Relaxed structures: C2/c Li3TaO4(001) on P21/c As2Se3(010)

3 cells of Li3TaO4(001) on 2 of As2Se3(010), with [010] along [100]; the film is strained by +1.8% and −4.2% in the plane and +1.5% along its normal. The learned potential PET-MAD placed the film on the substrate, for up to three pairs of terminations. DFT then relaxed up to 6 Å on each side of the interface, with the rest of the substrate held and the rest of the film rigid, and the same atoms of each slab alone.

The interface (40 As, 90 Li, 120 O, 60 Se and 30 Ta atoms), relaxed in r2SCAN+rVV10:
340
Lattice="-8.6126 0 0 -4.197 -12.1222 0 0 0 60.48" pbc="T T F"
Se -6.19 -1.753 7.739
Se -1.883 -1.753 7.739
Se -10.43 -7.161 7.894
Se -6.124 -7.161 7.894
As -4.65 -0.072 8.588
As -0.344 -0.072 8.588
As -8.87 -8.825 8.731
As -4.563 -8.825 8.731
Se -8.172 -4.483 8.788
Se -3.866 -4.483 8.788
Se -10.278 -10.549 9.727
Se -5.971 -10.549 9.727
As -6.758 -2.776 9.822
As -2.452 -2.776 9.822
As -6.758 -6.098 9.941
As -2.452 -6.098 9.941
Se -8.332 -1.118 10.646
Se -4.026 -1.118 10.646
Se -8.287 -7.797 10.823
Se -3.981 -7.797 10.823
Se -8.686 -4.201 12.723
Se -4.38 -4.201 12.723
Se -8.632 -10.938 13.008
Se -4.326 -10.938 13.008
As -10.194 -5.927 13.571
As -5.888 -5.927 13.571
As -10.201 -9.264 13.789
As -5.895 -9.264 13.789
Se -6.698 -1.472 13.835
Se -2.392 -1.472 13.835
Se -8.796 -7.533 14.796
Se -4.49 -7.533 14.796
As -8.103 -3.203 14.842
As -3.797 -3.203 14.842
As -12.293 -11.988 15.06
As -7.986 -11.988 15.06
Se -6.534 -4.877 15.623
Se -2.227 -4.877 15.623
Se -10.785 -10.262 15.908
Se -6.478 -10.262 15.908
Se -6.331 -1.86 17.714
Se -2.025 -1.86 17.714
Se -10.582 -7.246 17.999
Se -6.276 -7.246 17.999
As -4.823 -0.134 18.561
As -0.517 -0.134 18.561
As -9.013 -8.92 18.78
As -4.707 -8.92 18.78
Se -8.32 -4.589 18.826
Se -4.013 -4.589 18.826
Se -10.418 -10.65 19.787
Se -6.112 -10.65 19.787
As -6.914 -2.859 19.833
As -2.608 -2.859 19.833
As -6.922 -6.195 20.051
As -2.615 -6.195 20.051
Se -8.484 -1.185 20.614
Se -4.177 -1.185 20.614
Se -8.43 -7.921 20.899
Se -4.123 -7.921 20.899
Se -8.686 -4.201 22.705
Se -4.38 -4.201 22.705
Se -8.632 -10.938 22.99
Se -4.326 -10.938 22.99
As -10.194 -5.927 23.552
As -5.888 -5.927 23.552
As -10.201 -9.264 23.771
As -5.895 -9.264 23.771
Se -6.698 -1.472 23.817
Se -2.392 -1.472 23.817
Se -8.796 -7.533 24.778
Se -4.49 -7.533 24.778
As -8.103 -3.203 24.824
As -3.797 -3.203 24.824
As -12.293 -11.988 25.042
As -7.986 -11.988 25.042
Se -6.534 -4.877 25.605
Se -2.227 -4.877 25.605
Se -10.785 -10.262 25.89
Se -6.478 -10.262 25.89
Se -6.172 -1.831 27.797
Se -1.89 -1.826 27.805
Se -6.107 -7.185 27.947
Se -10.462 -7.187 27.953
As -8.881 -8.888 28.645
As -4.681 -0.066 28.577
As -0.376 -0.068 28.572
As -4.566 -8.898 28.684
Se -8.204 -4.52 28.876
Se -3.849 -4.521 28.929
Se -10.257 -10.578 29.779
Se -5.957 -10.582 29.791
As -6.814 -2.805 29.921
As -2.456 -2.797 29.936
As -6.79 -6.175 30.027
As -2.416 -6.173 30.05
Se -8.363 -1.101 30.638
Se -8.329 -7.879 30.745
Se -4.075 -1.129 30.659
Se -4.035 -7.833 30.791
O -7.666 -2.752 32.875
O -7.612 -6.293 32.979
O -3.315 -2.355 33.135
O -7.596 -10.711 33.224
Li -9.657 -10.568 33.22
Li -5.36 -10.537 33.224
O -11.907 -10.415 33.206
Li -5.348 -2.5 33.218
Li -1.102 -2.487 33.19
Li -7.762 -8.689 33.348
O -3.298 -6.628 33.271
Li -9.663 -6.519 33.316
Li -5.337 -6.481 33.294
Li -7.889 -0.251 33.339
Li -3.505 -4.474 33.387
O -9.838 -8.54 33.471
Ta -3.098 -8.548 33.52
Ta -7.416 -4.501 33.525
O -5.534 -4.477 33.491
Ta -3.165 -0.461 33.51
O -1.292 -0.437 33.453
O -5.304 -8.558 33.564
O -9.627 -4.527 33.573
O -5.359 -0.51 33.551
O -7.487 -8.52 35.434
O -3.378 -8.529 35.413
O -7.703 -4.462 35.418
O -7.559 -0.457 35.418
O -3.437 -0.469 35.4
Ta -5.689 -0.358 35.446
Li -7.671 -10.514 35.487
Li -9.516 -8.625 35.501
Ta -5.617 -8.426 35.46
Li -3.406 -6.452 35.458
Li -5.247 -4.565 35.512
O -3.204 -4.469 35.46
Ta -9.946 -4.379 35.461
Li -0.987 -0.536 35.493
Li -11.911 -10.554 35.614
O -9.696 -10.62 35.56
O -5.445 -6.558 35.565
O -1.139 -2.516 35.576
O -5.383 -10.485 35.668
Li -7.607 -6.501 35.737
O -9.694 -6.438 35.667
Li -3.353 -2.47 35.653
Li -7.767 -2.412 35.661
O -5.456 -2.414 35.67
O -5.394 -8.598 37.482
Li -3.311 -8.541 37.497
O -9.731 -4.558 37.489
Li -7.661 -4.488 37.538
O -5.465 -0.521 37.473
Li -3.388 -0.451 37.507
Li -9.532 -10.485 37.593
O -9.726 -8.498 37.569
Li -5.245 -6.438 37.605
O -5.455 -4.458 37.58
Li -1.006 -2.392 37.615
O -1.186 -0.418 37.575
Ta -5.56 -10.679 37.651
O -12.005 -10.579 37.726
O -7.441 -10.572 37.664
Li -7.679 -8.598 37.692
Ta -9.906 -6.637 37.651
O -7.732 -6.535 37.73
O -3.171 -6.528 37.661
Li -3.398 -4.549 37.673
Ta -5.624 -2.597 37.655
O -7.512 -2.483 37.671
O -3.464 -2.493 37.726
Li -7.745 -0.501 37.703
O -5.259 -10.531 39.603
O -9.602 -6.49 39.603
O -5.332 -2.45 39.603
Li -7.759 -10.649 39.709
O -9.828 -10.539 39.658
Ta -11.709 -10.418 39.672
Li -5.337 -8.472 39.655
Li -3.489 -6.608 39.709
O -5.558 -6.499 39.658
Ta -7.439 -6.377 39.672
Li -9.68 -4.431 39.655
Li -7.832 -2.568 39.709
O -1.288 -2.458 39.658
Ta -3.169 -2.336 39.672
Li -5.41 -0.391 39.655
O -3.282 -8.565 39.753
Li -9.693 -8.526 39.836
O -7.602 -8.462 39.833
O -7.624 -4.524 39.753
Li -5.423 -4.485 39.836
O -3.332 -4.421 39.833
O -3.355 -0.483 39.753
O -7.674 -0.38 39.833
Li -1.153 -0.445 39.836
O -11.879 -10.614 41.671
Li -5.38 -10.545 41.668
O -7.609 -6.573 41.671
Li -9.723 -6.505 41.668
Li -5.453 -2.464 41.668
O -3.34 -2.532 41.671
Li -9.627 -10.603 41.848
O -7.56 -10.51 41.751
Ta -7.423 -8.651 41.83
O -5.54 -8.544 41.846
Li -3.476 -8.424 41.794
Li -5.357 -6.562 41.848
O -3.29 -6.469 41.751
Ta -3.153 -4.61 41.83
O -9.883 -4.503 41.846
Li -7.818 -4.383 41.794
Li -1.087 -2.521 41.848
O -7.633 -2.429 41.751
Ta -7.496 -0.569 41.83
O -5.613 -0.463 41.846
Li -3.548 -0.342 41.794
O -9.582 -8.55 41.902
O -5.312 -4.51 41.902
O -1.042 -0.469 41.902
Li -11.954 -10.487 43.831
O -7.722 -8.502 43.781
O -3.152 -8.508 43.837
Li -7.684 -6.446 43.831
O -7.495 -4.467 43.837
O -3.452 -4.462 43.781
Li -3.414 -2.405 43.831
O -7.795 -0.421 43.781
O -3.225 -0.427 43.837
O -5.4 -10.585 43.93
Li -5.226 -8.627 43.888
Ta -9.881 -8.402 43.852
O -9.743 -6.544 43.93
Li -9.568 -4.587 43.888
Ta -5.612 -4.361 43.852
O -5.473 -2.503 43.93
Li -5.298 -0.546 43.888
Ta -1.342 -0.321 43.852
Li -7.588 -10.551 44.014
O -9.693 -10.481 44.012
Li -3.318 -6.511 44.014
O -5.423 -6.44 44.012
Li -7.661 -2.47 44.014
O -1.153 -2.399 44.012
O -9.701 -8.592 45.85
Li -7.617 -8.523 45.846
O -5.431 -4.551 45.85
Li -3.347 -4.482 45.846
O -1.161 -0.51 45.85
Li -7.689 -0.441 45.846
O -5.408 -8.487 45.929
O -9.751 -4.447 45.929
O -5.481 -0.406 45.929
Ta -9.866 -10.674 46.01
O -11.747 -10.552 46.025
Li -5.213 -10.445 45.971
Li -3.362 -8.584 46.027
Ta -5.596 -6.633 46.01
O -7.477 -6.511 46.025
Li -9.556 -6.404 45.971
Li -7.705 -4.543 46.027
Ta -1.326 -2.593 46.01
O -3.207 -2.47 46.025
Li -5.286 -2.363 45.971
Li -3.435 -0.502 46.027
O -7.702 -10.564 46.08
O -3.432 -6.523 46.08
O -7.775 -2.482 46.08
O -9.573 -10.518 47.953
O -5.519 -10.523 48.015
Ta -7.405 -10.419 48.031
Li -9.629 -8.459 47.983
O -9.862 -6.482 48.015
O -5.303 -6.477 47.953
Ta -3.135 -6.378 48.031
Li -5.36 -4.418 47.983
O -5.592 -2.441 48.015
O -1.033 -2.437 47.953
Ta -7.478 -2.338 48.031
Li -1.09 -0.377 47.983
Li -12.035 -10.616 48.072
O -7.59 -8.557 48.108
Li -7.765 -6.575 48.072
O -3.32 -4.516 48.108
Li -3.495 -2.534 48.072
O -7.663 -0.475 48.108
Li -5.366 -8.523 48.152
O -3.301 -8.447 48.199
Li -9.708 -4.483 48.152
O -7.644 -4.406 48.199
Li -5.439 -0.442 48.152
O -3.374 -0.365 48.199
Li -9.706 -10.545 49.941
Li -5.436 -6.504 49.941
Li -1.166 -2.464 49.941
O -7.581 -10.602 50.011
O -3.311 -6.561 50.011
O -7.654 -2.521 50.011
Li -5.275 -10.59 50.059
O -11.894 -10.481 50.104
Li -9.618 -6.549 50.059
O -7.625 -6.44 50.104
Li -5.348 -2.508 50.059
O -3.355 -2.399 50.104
Li -7.821 -8.431 50.195
Li -3.551 -4.391 50.195
Li -7.894 -0.35 50.195
Ta -3.09 -8.615 50.25
O -9.826 -8.541 50.262
O -5.325 -8.505 50.283
Ta -7.432 -4.574 50.25
O -9.668 -4.465 50.283
O -5.556 -4.501 50.262
Ta -3.162 -0.533 50.25
O -1.286 -0.46 50.262
O -5.398 -0.424 50.283
O -3.378 -8.499 52.139
O -7.721 -4.458 52.139
O -3.451 -0.417 52.139
O -7.533 -8.483 52.227
Ta -5.653 -8.461 52.176
Ta -9.996 -4.42 52.176
O -3.263 -4.442 52.227
O -7.606 -0.401 52.227
Ta -5.726 -0.38 52.176
Li -9.508 -8.779 52.36
Li -5.238 -4.738 52.36
Li -0.968 -0.698 52.36
Li -12.101 -10.533 52.526
Li -7.831 -6.492 52.526
Li -3.561 -2.452 52.526
Li -7.555 -10.58 52.585
Li -3.285 -6.539 52.585
Li -7.628 -2.498 52.585
O -9.618 -10.732 52.752
O -5.42 -10.228 52.774
O -5.348 -6.691 52.752
O -9.763 -6.187 52.774
O -1.079 -2.651 52.752
O -5.493 -2.146 52.774

The strained slab of C2/c Li3TaO4(001) alone (90 Li, 120 O and 30 Ta atoms), relaxed in r2SCAN+rVV10:
240
Lattice="-8.6126 0 0 -4.197 -12.1222 0 0 0 33.6" pbc="T T F"
O -7.538 -10.854 6.885
O -11.96 -10.358 6.881
O -3.27 -6.817 6.873
O -7.686 -6.32 6.878
O -7.61 -2.774 6.888
O -3.419 -2.279 6.887
Li -5.424 -10.503 7.025
Li -9.762 -6.465 7.019
Li -5.495 -2.423 7.031
Li -9.469 -10.553 7.099
Li -5.204 -6.516 7.085
Li -0.929 -2.472 7.105
Li -7.806 -8.264 7.27
Li -3.54 -4.223 7.27
Li -7.882 -0.179 7.27
O -9.784 -8.575 7.409
O -5.513 -4.537 7.409
O -1.244 -0.493 7.41
Ta -3.051 -8.59 7.459
O -5.304 -8.547 7.497
Ta -7.393 -4.552 7.462
O -9.643 -4.511 7.497
O -5.374 -0.466 7.498
Ta -3.124 -0.509 7.463
Li -9.499 -8.615 9.444
O -7.478 -8.506 9.372
O -3.362 -8.546 9.352
Ta -5.604 -8.432 9.383
Li -5.229 -4.578 9.445
O -7.703 -4.51 9.354
O -3.208 -4.467 9.371
Ta -9.947 -4.394 9.382
O -3.433 -0.466 9.355
Li -0.958 -0.536 9.445
O -7.551 -0.424 9.371
Ta -5.677 -0.35 9.383
O -9.676 -10.61 9.534
O -5.407 -6.57 9.538
O -1.135 -2.531 9.531
Li -7.673 -10.503 9.559
O -5.384 -10.484 9.627
Li -3.405 -6.464 9.563
O -9.727 -6.445 9.627
Li -7.743 -2.424 9.556
O -5.458 -2.403 9.626
Li -11.878 -10.543 9.708
Li -7.605 -6.505 9.71
Li -3.34 -2.465 9.705
O -5.394 -8.602 11.434
O -9.737 -4.561 11.433
O -5.467 -0.52 11.433
O -9.723 -8.493 11.533
Li -3.327 -8.527 11.483
Li -7.669 -4.486 11.481
O -5.452 -4.452 11.533
Li -3.398 -0.446 11.48
O -1.183 -0.411 11.532
Ta -5.562 -10.671 11.611
O -7.447 -10.567 11.619
Li -9.535 -10.481 11.561
Ta -9.905 -6.631 11.611
O -3.177 -6.526 11.62
Li -5.265 -6.441 11.562
Ta -5.635 -2.59 11.611
O -7.519 -2.485 11.619
Li -0.995 -2.4 11.56
O -12.003 -10.572 11.685
Li -7.67 -8.587 11.659
O -7.734 -6.532 11.685
Li -3.4 -4.546 11.659
O -3.464 -2.491 11.685
Li -7.744 -0.505 11.658
O -9.829 -10.536 13.615
O -5.26 -10.528 13.56
Ta -11.71 -10.414 13.63
Li -5.339 -8.469 13.613
O -9.603 -6.487 13.56
O -5.559 -6.495 13.615
Ta -7.44 -6.374 13.63
Li -9.681 -4.428 13.613
O -1.29 -2.454 13.615
O -5.333 -2.446 13.56
Ta -3.171 -2.333 13.63
Li -5.412 -0.387 13.613
Li -7.76 -10.646 13.667
O -3.283 -8.561 13.71
Li -3.49 -6.605 13.667
O -7.626 -4.521 13.71
Li -7.833 -2.564 13.667
O -3.356 -0.48 13.71
Li -9.694 -8.523 13.793
O -7.603 -8.458 13.791
Li -5.424 -4.482 13.793
O -3.333 -4.418 13.791
O -7.676 -0.377 13.791
Li -1.154 -0.441 13.793
O -11.881 -10.61 15.629
Li -5.381 -10.542 15.626
O -7.611 -6.57 15.629
Li -9.724 -6.501 15.626
Li -5.454 -2.461 15.626
O -3.341 -2.529 15.629
O -7.562 -10.507 15.709
O -3.292 -6.466 15.709
O -7.635 -2.425 15.709
Li -9.628 -10.599 15.806
Ta -7.424 -8.648 15.788
O -5.541 -8.541 15.803
Li -3.477 -8.421 15.752
Li -5.358 -6.559 15.806
Ta -3.155 -4.607 15.788
O -9.884 -4.5 15.803
Li -7.82 -4.38 15.752
Li -1.089 -2.518 15.806
Ta -7.497 -0.566 15.788
O -5.614 -0.459 15.803
Li -3.55 -0.339 15.752
O -9.583 -8.547 15.86
O -5.314 -4.506 15.86
O -1.044 -0.466 15.86
O -7.723 -8.499 17.738
O -3.454 -4.458 17.738
O -7.796 -0.417 17.738
Li -11.955 -10.483 17.789
Li -5.227 -8.624 17.845
O -3.153 -8.505 17.795
Ta -9.883 -8.399 17.809
Li -7.685 -6.443 17.789
Li -9.57 -4.583 17.845
O -7.496 -4.464 17.795
Ta -5.613 -4.358 17.809
Li -3.416 -2.402 17.789
Li -5.3 -0.543 17.845
O -3.226 -0.423 17.795
Ta -1.343 -0.317 17.809
O -5.401 -10.581 17.888
O -9.744 -6.541 17.888
O -5.474 -2.5 17.888
O -9.694 -10.477 17.97
Li -7.59 -10.548 17.972
Li -3.32 -6.507 17.972
O -5.424 -6.437 17.97
Li -7.663 -2.466 17.972
O -1.154 -2.396 17.97
O -9.702 -8.588 19.808
Li -7.618 -8.519 19.804
O -5.432 -4.548 19.808
Li -3.348 -4.479 19.804
O -1.162 -0.507 19.808
Li -7.691 -0.438 19.804
Li -5.215 -10.441 19.928
O -5.41 -8.484 19.887
Li -9.557 -6.4 19.928
O -9.752 -4.443 19.887
Li -5.288 -2.36 19.928
O -5.482 -0.402 19.887
Ta -9.867 -10.671 19.968
O -7.704 -10.56 20.038
O -11.748 -10.548 19.983
Li -3.363 -8.58 19.984
Ta -5.597 -6.63 19.968
O -7.478 -6.507 19.983
O -3.434 -6.52 20.038
Li -7.706 -4.54 19.984
Ta -1.327 -2.589 19.968
O -7.776 -2.479 20.038
O -3.208 -2.467 19.983
Li -3.436 -0.499 19.984
O -9.574 -10.515 21.91
Li -9.631 -8.455 21.941
O -5.304 -6.474 21.91
Li -5.361 -4.415 21.941
O -1.034 -2.433 21.91
Li -1.091 -0.374 21.941
Li -12.036 -10.612 22.03
O -5.521 -10.519 21.972
Ta -7.407 -10.416 21.989
Li -7.766 -6.571 22.03
O -9.863 -6.479 21.972
Ta -3.137 -6.375 21.989
Li -3.496 -2.531 22.03
O -5.593 -2.438 21.972
Ta -7.479 -2.334 21.989
O -7.592 -8.554 22.066
Li -5.367 -8.52 22.109
Li -9.71 -4.479 22.109
O -3.322 -4.513 22.066
O -7.664 -0.472 22.066
Li -5.44 -0.439 22.109
O -3.302 -8.444 22.157
O -7.645 -4.403 22.157
O -3.375 -0.362 22.157
Li -9.707 -10.542 23.899
Li -5.437 -6.501 23.899
Li -1.167 -2.46 23.899
O -7.582 -10.599 23.969
Li -5.276 -10.586 24.017
O -3.313 -6.558 23.969
Li -9.619 -6.545 24.017
O -7.655 -2.517 23.969
Li -5.349 -2.505 24.017
O -11.896 -10.477 24.061
O -7.626 -6.437 24.061
O -3.356 -2.396 24.061
Ta -3.091 -8.611 24.208
O -9.827 -8.538 24.22
O -5.326 -8.502 24.241
Li -7.822 -8.428 24.153
Ta -7.434 -4.571 24.208
O -9.669 -4.461 24.241
O -5.557 -4.497 24.22
Li -3.552 -4.387 24.153
Ta -3.164 -0.53 24.208
O -1.288 -0.456 24.22
O -5.399 -0.421 24.241
Li -7.895 -0.346 24.153
Ta -5.655 -8.458 26.133
O -3.379 -8.496 26.097
O -7.722 -4.455 26.097
Ta -9.997 -4.417 26.133
Ta -5.728 -0.376 26.133
O -3.452 -0.414 26.097
O -7.534 -8.479 26.185
O -3.265 -4.439 26.185
O -7.607 -0.398 26.185
Li -9.509 -8.776 26.318
Li -5.239 -4.735 26.318
Li -0.969 -0.694 26.318
Li -7.556 -10.576 26.543
Li -12.102 -10.53 26.483
Li -7.833 -6.489 26.483
Li -3.286 -6.536 26.543
Li -7.629 -2.495 26.543
Li -3.563 -2.448 26.483
O -9.62 -10.729 26.71
O -5.421 -10.224 26.732
O -5.35 -6.688 26.71
O -9.764 -6.184 26.732
O -1.08 -2.647 26.71
O -5.494 -2.143 26.732

The interface (40 As, 90 Li, 120 O, 60 Se and 30 Ta atoms), relaxed in r2SCAN+rVV10:
340
Lattice="-8.6126 0 0 -4.197 -12.1222 0 0 0 60.48" pbc="T T F"
Se -6.19 -1.753 7.828
Se -1.883 -1.753 7.828
Se -10.43 -7.161 7.984
Se -6.124 -7.161 7.984
As -4.65 -0.072 8.678
As -0.344 -0.072 8.678
As -8.87 -8.825 8.82
As -4.563 -8.825 8.82
Se -8.172 -4.483 8.877
Se -3.866 -4.483 8.877
Se -10.278 -10.549 9.817
Se -5.971 -10.549 9.817
As -6.758 -2.776 9.911
As -2.452 -2.776 9.911
As -6.758 -6.098 10.03
As -2.452 -6.098 10.03
Se -8.332 -1.118 10.736
Se -4.026 -1.118 10.736
Se -8.287 -7.797 10.912
Se -3.981 -7.797 10.912
Se -8.686 -4.201 12.812
Se -4.38 -4.201 12.812
Se -8.632 -10.938 13.097
Se -4.326 -10.938 13.097
As -10.194 -5.927 13.66
As -5.888 -5.927 13.66
As -10.201 -9.264 13.878
As -5.895 -9.264 13.878
Se -6.698 -1.472 13.925
Se -2.392 -1.472 13.925
Se -8.796 -7.533 14.885
Se -4.49 -7.533 14.885
As -8.103 -3.203 14.931
As -3.797 -3.203 14.931
As -12.293 -11.988 15.15
As -7.986 -11.988 15.15
Se -6.534 -4.877 15.712
Se -2.227 -4.877 15.712
Se -10.785 -10.262 15.997
Se -6.478 -10.262 15.997
Se -6.331 -1.86 17.803
Se -2.025 -1.86 17.803
Se -10.582 -7.246 18.088
Se -6.276 -7.246 18.088
As -4.823 -0.134 18.651
As -0.517 -0.134 18.651
As -9.013 -8.92 18.869
As -4.707 -8.92 18.869
Se -8.32 -4.589 18.916
Se -4.013 -4.589 18.916
Se -10.418 -10.65 19.876
Se -6.112 -10.65 19.876
As -6.914 -2.859 19.922
As -2.608 -2.859 19.922
As -6.922 -6.195 20.141
As -2.615 -6.195 20.141
Se -8.484 -1.185 20.703
Se -4.177 -1.185 20.703
Se -8.43 -7.921 20.988
Se -4.123 -7.921 20.988
Se -8.686 -4.201 22.794
Se -4.38 -4.201 22.794
Se -8.632 -10.938 23.079
Se -4.326 -10.938 23.079
As -10.194 -5.927 23.642
As -5.888 -5.927 23.642
As -10.201 -9.264 23.86
As -5.895 -9.264 23.86
Se -6.698 -1.472 23.907
Se -2.392 -1.472 23.907
Se -8.796 -7.533 24.867
Se -4.49 -7.533 24.867
As -8.103 -3.203 24.913
As -3.797 -3.203 24.913
As -12.293 -11.988 25.132
As -7.986 -11.988 25.132
Se -6.534 -4.877 25.694
Se -2.227 -4.877 25.694
Se -10.785 -10.262 25.979
Se -6.478 -10.262 25.979
Se -6.256 -1.773 27.83
Se -1.934 -1.746 27.9
Se -10.554 -7.215 27.996
Se -6.177 -7.24 28.024
As -4.763 -0.049 28.688
As -8.984 -8.88 28.752
As -0.407 -0.054 28.781
As -4.605 -8.872 28.875
Se -8.246 -4.511 28.883
Se -3.928 -4.496 28.901
Se -10.323 -10.567 29.928
As -6.826 -2.828 29.925
As -6.832 -6.14 30.05
As -2.561 -2.795 29.973
Se -5.947 -10.571 30.074
As -2.507 -6.128 30.063
Se -4.133 -1.115 30.748
Se -8.36 -7.844 30.83
Se -8.357 -1.176 30.787
Se -4.043 -7.772 30.925
O -7.13 -2.44 33.128
O -2.779 -6.48 33.172
O -7.647 -6.426 33.245
O -3.376 -2.462 33.193
O -12.04 -10.527 33.268
O -7.24 -10.521 33.339
Li -9.25 -10.447 33.356
Li -2.994 -8.625 33.37
Li -5.617 -6.397 33.39
Li -7.479 -4.429 33.373
Li -1.353 -2.357 33.378
Li -7.438 -0.406 33.391
Li -3.198 -0.43 33.414
Ta -5.31 -10.689 33.524
Li -7.415 -8.567 33.539
Li -3.182 -4.562 33.45
O -5.291 -4.475 33.47
Ta -5.273 -2.611 33.532
O -1.156 -0.425 33.494
O -9.548 -8.519 33.585
O -5.373 -8.546 33.635
Ta -9.539 -6.655 33.568
O -9.606 -4.494 33.625
O -5.318 -0.465 33.644
Li -11.65 -10.485 35.393
O -5.277 -10.502 35.437
Li -3.129 -6.453 35.444
Li -7.47 -2.389 35.435
O -5.325 -2.438 35.434
O -9.523 -10.53 35.542
Li -7.384 -10.501 35.477
O -5.278 -6.48 35.511
O -9.592 -6.44 35.465
O -1.019 -2.426 35.51
Li -9.792 -8.632 35.597
O -3.248 -8.484 35.578
Ta -5.129 -8.329 35.558
Li -7.362 -6.398 35.647
Li -5.511 -4.564 35.575
O -7.586 -4.414 35.607
Ta -9.47 -4.267 35.564
Li -1.265 -0.517 35.574
O -3.319 -0.42 35.645
Ta -5.197 -0.247 35.585
O -7.272 -8.456 35.68
O -2.992 -4.433 35.664
Li -3.103 -2.376 35.658
O -7.327 -0.397 35.658
O -5.411 -8.523 37.531
O -9.756 -4.475 37.536
O -5.492 -0.451 37.549
Li -5.317 -10.558 37.63
Ta -7.56 -8.625 37.623
O -9.442 -8.505 37.608
Li -2.933 -8.429 37.633
Li -9.67 -6.523 37.635
Ta -3.287 -4.587 37.622
O -5.168 -4.466 37.603
Li -7.273 -4.361 37.645
Ta -7.635 -0.531 37.617
O -0.903 -0.42 37.602
O -7.394 -10.484 37.697
O -3.128 -6.447 37.689
Li -5.411 -2.486 37.654
O -7.478 -2.395 37.696
Li -2.988 -0.326 37.651
O -11.671 -10.576 37.788
Li -9.588 -10.517 37.782
O -7.4 -6.53 37.781
Li -5.305 -6.483 37.789
O -3.131 -2.497 37.782
Li -1.028 -2.435 37.8
Li -5.28 -8.493 39.615
O -7.393 -8.424 39.619
Li -9.623 -4.452 39.615
O -3.123 -4.384 39.619
Li -5.353 -0.411 39.615
O -7.466 -0.343 39.619
Li -7.184 -10.614 39.742
O -3.099 -8.528 39.698
Li -2.914 -6.574 39.742
O -7.442 -4.487 39.698
Li -7.257 -2.533 39.742
O -3.172 -0.447 39.698
O -9.69 -10.488 39.849
O -5.12 -10.494 39.793
Ta -11.849 -10.387 39.778
Li -9.646 -8.435 39.796
O -9.463 -6.453 39.793
O -5.42 -6.447 39.849
Ta -7.58 -6.347 39.778
Li -5.376 -4.395 39.796
O -5.193 -2.413 39.793
O -1.151 -2.406 39.849
Ta -3.31 -2.306 39.778
Li -1.106 -0.354 39.796
O -11.55 -10.536 41.728
O -7.28 -6.495 41.728
O -3.011 -2.454 41.728
Ta -9.391 -10.636 41.799
O -7.508 -10.53 41.785
Li -5.434 -10.411 41.835
Li -7.319 -8.552 41.779
Ta -5.121 -6.595 41.799
O -3.238 -6.489 41.785
Li -9.777 -6.37 41.835
Li -3.049 -4.511 41.779
Ta -9.464 -2.555 41.799
O -7.581 -2.449 41.785
Li -5.507 -2.329 41.835
Li -7.391 -0.47 41.779
O -5.26 -8.453 41.878
O -9.602 -4.413 41.878
O -5.333 -0.372 41.878
O -9.58 -8.557 41.959
Li -3.072 -8.487 41.962
O -5.31 -4.517 41.959
Li -7.414 -4.446 41.962
O -1.04 -0.476 41.959
Li -3.144 -0.406 41.962
Li -11.656 -10.515 43.793
O -9.572 -10.446 43.797
Li -7.386 -6.475 43.793
O -5.302 -6.406 43.797
Li -3.116 -2.434 43.793
O -1.032 -2.365 43.797
O -5.252 -10.551 43.876
Li -5.446 -8.594 43.918
O -9.594 -6.51 43.876
Li -9.789 -4.553 43.918
O -5.324 -2.47 43.876
Li -5.519 -0.512 43.918
Li -7.298 -10.455 43.974
O -7.526 -8.487 43.973
O -2.958 -8.475 44.028
Ta -9.407 -8.364 43.958
Li -3.028 -6.414 43.974
O -7.3 -4.434 44.028
O -3.256 -4.446 43.973
Ta -5.137 -4.323 43.958
Li -7.371 -2.373 43.974
O -7.599 -0.405 43.973
O -3.03 -0.393 44.028
Ta -0.867 -0.283 43.958
O -9.707 -8.511 45.907
O -5.437 -4.47 45.907
O -1.167 -0.429 45.907
Li -9.629 -10.569 45.959
Ta -3.257 -8.624 45.976
O -5.138 -8.502 45.961
Li -7.207 -8.392 46.013
Li -5.359 -6.529 45.959
Ta -7.6 -4.583 45.976
O -9.481 -4.461 45.961
Li -2.937 -4.352 46.013
Li -1.089 -2.488 45.959
Ta -3.33 -0.542 45.976
O -5.211 -0.421 45.961
Li -7.28 -0.311 46.013
O -7.365 -10.58 46.137
O -11.684 -10.477 46.056
Li -5.274 -10.515 46.14
Li -9.616 -6.475 46.14
O -3.095 -6.539 46.137
O -7.415 -6.436 46.056
O -7.438 -2.498 46.137
Li -5.346 -2.434 46.14
O -3.145 -2.395 46.056
Li -9.582 -8.49 47.962
O -7.403 -8.52 48.04
O -3.085 -8.434 47.968
O -3.133 -4.479 48.04
O -7.427 -4.394 47.968
Li -5.312 -4.449 47.962
O -7.476 -0.438 48.04
O -3.158 -0.353 47.968
Li -1.043 -0.408 47.962
Li -11.522 -10.617 48.104
O -9.417 -10.504 48.145
Ta -7.536 -10.378 48.129
Li -5.35 -8.44 48.106
Li -7.252 -6.577 48.104
O -5.147 -6.463 48.145
Ta -3.266 -6.337 48.129
Li -9.693 -4.4 48.106
Li -2.982 -2.536 48.104
O -0.877 -2.422 48.145
Ta -7.608 -2.297 48.129
Li -5.423 -0.359 48.106
O -5.396 -10.481 48.205
O -9.739 -6.44 48.205
O -5.469 -2.399 48.205
Li -3.047 -8.577 50.034
Li -7.39 -4.537 50.034
Li -3.12 -0.496 50.034
O -11.841 -10.552 50.137
O -7.241 -10.529 50.075
O -7.571 -6.511 50.137
O -2.971 -6.488 50.075
O -3.301 -2.47 50.137
O -7.314 -2.448 50.075
Ta -5.114 -10.687 50.187
Li -9.779 -10.394 50.155
O -9.609 -8.493 50.214
Ta -9.457 -6.647 50.187
Li -5.509 -6.353 50.155
O -5.339 -4.452 50.214
Ta -5.187 -2.606 50.187
Li -1.239 -2.312 50.155
O -1.069 -0.412 50.214
O -5.222 -8.505 50.288
O -9.565 -4.465 50.288
O -5.295 -0.424 50.288
Li -7.444 -8.528 50.362
Li -3.174 -4.487 50.362
Li -7.517 -0.447 50.362
O -5.267 -10.482 52.116
O -9.61 -6.442 52.116
O -5.34 -2.401 52.116
O -9.485 -10.459 52.244
Ta -5.191 -8.28 52.187
O -5.215 -6.418 52.244
Ta -9.534 -4.239 52.187
O -0.945 -2.378 52.244
Ta -5.264 -0.199 52.187
Li -7.399 -10.372 52.428
Li -9.98 -8.584 52.354
Li -3.129 -6.331 52.428
Li -5.71 -4.543 52.354
Li -7.472 -2.291 52.428
Li -1.44 -0.502 52.354
Li -11.771 -10.556 52.467
Li -7.501 -6.515 52.467
Li -3.231 -2.474 52.467
O -7.028 -8.468 52.623
O -2.758 -4.428 52.623
O -7.101 -0.387 52.623
O -3.357 -8.526 52.671
O -7.699 -4.485 52.671
O -3.429 -0.444 52.671
